Relaxed structures: SrMg2H6

One point defect at a time was put into SrMg2H6: H vacancy (site 1 of 3); Mg vacancy. The perfect cell has 72 atoms. Its lattice was held, and the atoms relaxed.

SrMg2H6 (P4/mmm), relaxed in PBEsol (our DFT code):
{"group": "P4/mmm", "cell": {"a": 3.759, "c": 7.979}, "sites": [["H", "1c", 0.5, 0.5, 0], ["H", "1d", 0.5, 0.5, 0.5], ["H", "4i", 0, 0.5, 0.2097], ["Mg", "2h", 0.5, 0.5, 0.2733], ["Sr", "1a", 0, 0, 0]]}

SrMg2H6 (P4/mmm), relaxed in N12 (VASP):
{"group": "P4/mmm", "cell": {"a": 3.743, "c": 7.865}, "sites": [["H", "1c", 0.5, 0.5, 0], ["H", "1d", 0.5, 0.5, 0.5], ["H", "4i", 0, 0.5, 0.2132], ["Mg", "2h", 0.5, 0.5, 0.274], ["Sr", "1a", 0, 0, 0]]}

A neutral H vacancy (site 1 of 3) in SrMg2H6 (P4/mmm), 72-atom cell, spin-polarized, relaxed in r2SCAN (our DFT code):
{"group": "I4/mmm", "cell": {"a": 10.697, "c": 15.966}, "sites": [["H", "2b", 0, 0, 0.5], ["H", "4c", 0, 0.5, 0], ["H", "4d", 0, 0.5, 0.25], ["H", "4e", 0, 0, 0.2507], ["H", "8f", 0.25, 0.25, 0.25], ["H", "8h", 0.2494, 0.2494, 0.5], ["H", "16m", 0.1242, 0.1242, 0.1049], ["H", "16m", 0.125, 0.125, 0.3931], ["H", "32o", 0.1248, 0.3749, 0.3929], ["Mg", "4e", 0, 0, 0.1387], ["Mg", "4e", 0, 0, 0.3634], ["Mg", "8g", 0, 0.5, 0.1374], ["Mg", "16m", 0.2498, 0.2498, 0.1371], ["Sr", "8i", 0, 0.2523, 0], ["Sr", "8j", 0, 0.2499, 0.5]]}

A neutral H vacancy (site 1 of 3) in SrMg2H6 (P4/mmm), 72-atom cell, spin-polarized, relaxed in PBEsol (our DFT code):
{"group": "I4/mmm", "cell": {"a": 10.631, "c": 15.959}, "sites": [["H", "2b", 0, 0, 0.5], ["H", "4c", 0, 0.5, 0], ["H", "4d", 0, 0.5, 0.25], ["H", "4e", 0, 0, 0.2505], ["H", "8f", 0.25, 0.25, 0.25], ["H", "8h", 0.2495, 0.2495, 0.5], ["H", "16m", 0.124, 0.124, 0.1024], ["H", "16m", 0.1251, 0.1251, 0.3951], ["H", "32o", 0.1248, 0.3749, 0.3949], ["Mg", "4e", 0, 0, 0.1379], ["Mg", "4e", 0, 0, 0.3638], ["Mg", "8g", 0, 0.5, 0.1369], ["Mg", "16m", 0.2496, 0.2496, 0.1365], ["Sr", "8i", 0, 0.253, 0], ["Sr", "8j", 0, 0.2498, 0.5]]}

A neutral H vacancy (site 1 of 3) in SrMg2H6 (P4/mmm), 72-atom cell, spin-polarized, relaxed in N12 (VASP):
{"group": "I4/mmm", "cell": {"a": 10.587, "c": 15.73}, "sites": [["H", "2b", 0, 0, 0.5], ["H", "4c", 0, 0.5, 0], ["H", "4d", 0, 0.5, 0.25], ["H", "4e", 0, 0, 0.251], ["H", "8f", 0.25, 0.25, 0.25], ["H", "8h", 0.2496, 0.2496, 0.5], ["H", "16m", 0.1239, 0.1239, 0.1043], ["H", "16m", 0.125, 0.125, 0.3934], ["H", "32o", 0.1249, 0.3749, 0.3931], ["Mg", "4e", 0, 0, 0.139], ["Mg", "4e", 0, 0, 0.3638], ["Mg", "8g", 0, 0.5, 0.1372], ["Mg", "16m", 0.2497, 0.2497, 0.1369], ["Sr", "8i", 0, 0.2523, 0], ["Sr", "8j", 0, 0.25, 0.5]]}

A neutral Mg vacancy in SrMg2H6 (P4/mmm), 72-atom cell, spin-polarized, relaxed in r2SCAN (our DFT code):
{"group": "I4mm", "cell": {"a": 10.697, "c": 15.966}, "sites": [["H", "2a", 0, 0, 0.2251], ["H", "2a", 0, 0, 0.4956], ["H", "2a", 0, 0, 0.7525], ["H", "2a", 0, 0, 0.9918], ["H", "4b", 0, 0.5, 0.0008], ["H", "4b", 0, 0.5, 0.2514], ["H", "8c", 0.1237, 0.1237, 0.6056], ["H", "8c", 0.1244, 0.1244, 0.3864], ["H", "8c", 0.1256, 0.1256, 0.8947], ["H", "8c", 0.1327, 0.1327, 0.1056], ["H", "8c", 0.2424, 0.2424, 0.7514], ["H", "8c", 0.2447, 0.2447, 0.4977], ["H", "16e", 0.122, 0.373, 0.6077], ["H", "16e", 0.1247, 0.3748, 0.3945], ["Mg", "2a", 0, 0, 0.368], ["Mg", "2a", 0, 0, 0.6401], ["Mg", "2a", 0, 0, 0.8664], ["Mg", "4b", 0, 0.5, 0.1383], ["Mg", "4b", 0, 0.5, 0.3644], ["Mg", "8c", 0.2478, 0.2478, 0.8636], ["Mg", "8c", 0.2492, 0.2492, 0.639], ["Sr", "8d", 0, 0.2442, 0.0054], ["Sr", "8d", 0, 0.2521, 0.4997]]}

A neutral Mg vacancy in SrMg2H6 (P4/mmm), 72-atom cell, spin-polarized, relaxed in PBEsol (our DFT code):
{"group": "I4mm", "cell": {"a": 10.631, "c": 15.959}, "sites": [["H", "2a", 0, 0, 0.2393], ["H", "2a", 0, 0, 0.496], ["H", "2a", 0, 0, 0.752], ["H", "2a", 0, 0, 0.9956], ["H", "4b", 0, 0.5, 0.0006], ["H", "4b", 0, 0.5, 0.2511], ["H", "8c", 0.1245, 0.1245, 0.6033], ["H", "8c", 0.1248, 0.1248, 0.3919], ["H", "8c", 0.1254, 0.1254, 0.8975], ["H", "8c", 0.1305, 0.1305, 0.1014], ["H", "8c", 0.2404, 0.2404, 0.7511], ["H", "8c", 0.2459, 0.2459, 0.4982], ["H", "16e", 0.1224, 0.3734, 0.6054], ["H", "16e", 0.1247, 0.375, 0.3963], ["Mg", "2a", 0, 0, 0.3593], ["Mg", "2a", 0, 0, 0.6385], ["Mg", "2a", 0, 0, 0.8663], ["Mg", "4b", 0, 0.5, 0.1376], ["Mg", "4b", 0, 0.5, 0.3643], ["Mg", "8c", 0.2486, 0.2486, 0.8638], ["Mg", "8c", 0.249, 0.249, 0.1381], ["Sr", "8d", 0, 0.2468, 0.0043], ["Sr", "8d", 0, 0.2507, 0.4994]]}

A neutral Mg vacancy in SrMg2H6 (P4/mmm), 72-atom cell, spin-polarized, relaxed in N12 (VASP):
{"group": "I4mm", "cell": {"a": 10.587, "c": 15.73}, "sites": [["H", "2a", 0, 0, 0.2408], ["H", "2a", 0, 0, 0.4961], ["H", "2a", 0, 0, 0.7518], ["H", "2a", 0, 0, 0.9937], ["H", "4b", 0, 0.5, 0.0005], ["H", "4b", 0, 0.5, 0.2512], ["H", "8c", 0.1242, 0.1242, 0.6051], ["H", "8c", 0.1247, 0.1247, 0.3901], ["H", "8c", 0.1256, 0.1256, 0.895], ["H", "8c", 0.1326, 0.1326, 0.1027], ["H", "8c", 0.2425, 0.2425, 0.7513], ["H", "8c", 0.2458, 0.2458, 0.4978], ["H", "16e", 0.1222, 0.3733, 0.6072], ["H", "16e", 0.1245, 0.3749, 0.3945], ["Mg", "2a", 0, 0, 0.3623], ["Mg", "2a", 0, 0, 0.6389], ["Mg", "2a", 0, 0, 0.8658], ["Mg", "4b", 0, 0.5, 0.138], ["Mg", "4b", 0, 0.5, 0.3641], ["Mg", "8c", 0.2485, 0.2485, 0.8637], ["Mg", "8c", 0.2496, 0.2496, 0.1386], ["Sr", "8d", 0, 0.246, 0.0045], ["Sr", "8d", 0, 0.2513, 0.4995]]}
